Relaxed structures: Pnma HfSi(210) on P63/mmc Ru(10-11)

1 cell of HfSi(210) on 4 of Ru(10-11), with [001] along [1-210]; the film is strained by +3.5% and −4.4% in the plane and −0.1% along its normal. The learned potential PET-MAD placed the film on the substrate, for up to three pairs of terminations. DFT then relaxed up to 6 Å on each side of the interface, with the rest of the substrate held and the rest of the film rigid, and the same atoms of each slab alone.

The interface (20 Hf, 48 Ru and 20 Si atoms), relaxed in r2SCAN+rVV10:
88
Lattice="-5.3983 0 0 0 -9.7305 0 0 0 38.4" pbc="T T F"
Ru -2.7 -5.038 7.556
Ru -0.001 -5.038 7.556
Ru -4.05 -0.173 7.556
Ru -1.351 -0.173 7.556
Ru -4.049 -7.259 7.84
Ru -1.35 -7.259 7.84
Ru -2.699 -2.393 7.84
Ru 0 -2.393 7.84
Ru -2.701 -8.813 9.512
Ru -0.002 -8.813 9.512
Ru -4.051 -3.947 9.512
Ru -1.352 -3.947 9.512
Ru -2.7 -6.187 9.816
Ru 0 -6.187 9.816
Ru -4.049 -1.321 9.816
Ru -1.35 -1.321 9.816
Ru -4.049 -7.674 11.565
Ru -1.35 -7.674 11.565
Ru -2.7 -2.808 11.565
Ru -0.001 -2.808 11.565
Ru -4.049 -5.054 11.902
Ru -1.35 -5.054 11.902
Ru -2.7 -0.189 11.902
Ru 0 -0.189 11.902
Ru -2.695 -6.539 13.601
Ru -0.002 -6.545 13.603
Ru -4.053 -1.674 13.601
Ru -1.348 -1.679 13.603
Ru -4.04 -8.779 13.932
Ru -1.357 -8.788 13.937
Ru -5.391 -3.923 13.937
Ru -2.708 -3.914 13.932
Ru -1.342 -5.386 15.641
Ru -0.008 -0.521 15.641
Ru -4.049 -5.4 15.653
Ru -2.699 -0.535 15.653
Ru -2.685 -7.644 15.99
Ru -0.017 -7.642 16.011
Ru -4.064 -2.779 15.99
Ru -1.333 -2.777 16.011
Ru -4.042 -9.158 17.649
Ru -2.706 -4.292 17.649
Ru -1.382 -9.19 17.729
Ru -5.366 -4.325 17.729
Ru -4.072 -6.557 18.03
Ru -1.33 -6.545 18.014
Ru -2.676 -1.692 18.029
Ru -0.02 -1.679 18.014
Si -0.092 -8.215 19.509
Si -1.257 -3.35 19.509
Si -2.718 -5.365 19.776
Si -4.029 -0.5 19.776
Hf -2.728 -7.926 20.039
Hf -4.019 -3.061 20.04
Hf -0.019 -5.773 20.446
Hf -1.329 -0.907 20.446
Si -4.113 -7.563 22.269
Si -2.633 -2.698 22.27
Hf -2.706 -5.301 22.47
Hf -4.04 -0.435 22.47
Hf -1.39 -8.119 22.945
Hf -5.356 -3.253 22.945
Si -0.1 -5.834 23.115
Si -1.248 -0.969 23.114
Si -4.017 -4.933 24.82
Si -2.728 -0.069 24.82
Hf -4.076 -7.528 24.998
Hf -2.669 -2.665 25.003
Hf -1.374 -5.482 25.466
Hf -5.37 -0.614 25.463
Si -1.322 -8.077 25.645
Si -0.026 -3.21 25.644
Si -2.774 -7.194 27.316
Si -3.972 -2.328 27.318
Hf -4.081 -4.916 27.528
Hf -2.667 -0.051 27.531
Hf -5.371 -7.769 28.014
Hf -1.375 -2.905 28.017
Si -1.343 -5.499 28.153
Si -0.007 -0.632 28.153
Hf -2.68 -7.231 29.956
Hf -4.071 -2.365 29.957
Si -4.037 -9.485 30.117
Si -2.71 -4.619 30.116
Hf -5.357 -5.187 30.375
Hf -1.389 -0.321 30.378
Si -0.086 -7.743 30.85
Si -1.263 -2.878 30.851

The strained slab of Pnma HfSi(210) alone (20 Hf and 20 Si atoms), relaxed in r2SCAN+rVV10:
40
Lattice="-5.3983 0 0 0 -9.7305 0 0 0 25.6" pbc="T T F"
Si -2.777 -5.35 7.189
Si -3.961 -0.485 7.189
Hf -2.67 -7.896 7.662
Hf -4.067 -3.03 7.663
Si -0.024 -8.47 7.884
Si -1.316 -3.604 7.884
Hf -5.378 -5.873 8.066
Hf -1.359 -1.008 8.066
Si -4.051 -7.574 9.866
Si -2.686 -2.709 9.868
Hf -2.668 -5.302 10.022
Hf -4.068 -0.437 10.022
Hf -1.383 -8.142 10.497
Hf -5.354 -3.276 10.498
Si -0.074 -5.867 10.709
Si -1.264 -1.002 10.708
Si -4.012 -4.967 12.388
Si -2.724 -0.103 12.388
Hf -4.071 -7.562 12.566
Hf -2.664 -2.7 12.57
Hf -1.369 -5.516 13.034
Hf -5.366 -0.648 13.03
Si -1.317 -8.111 13.213
Si -0.021 -3.245 13.211
Si -2.769 -7.228 14.883
Si -3.968 -2.362 14.886
Hf -4.076 -4.95 15.096
Hf -2.662 -0.086 15.098
Hf -5.366 -7.804 15.582
Hf -1.37 -2.94 15.584
Si -1.338 -5.533 15.721
Si -0.003 -0.667 15.721
Hf -2.675 -7.265 17.523
Hf -4.066 -2.399 17.525
Si -4.032 -9.519 17.684
Si -2.705 -4.653 17.683
Hf -5.353 -5.221 17.943
Hf -1.385 -0.355 17.945
Si -0.082 -7.777 18.418
Si -1.258 -2.912 18.419
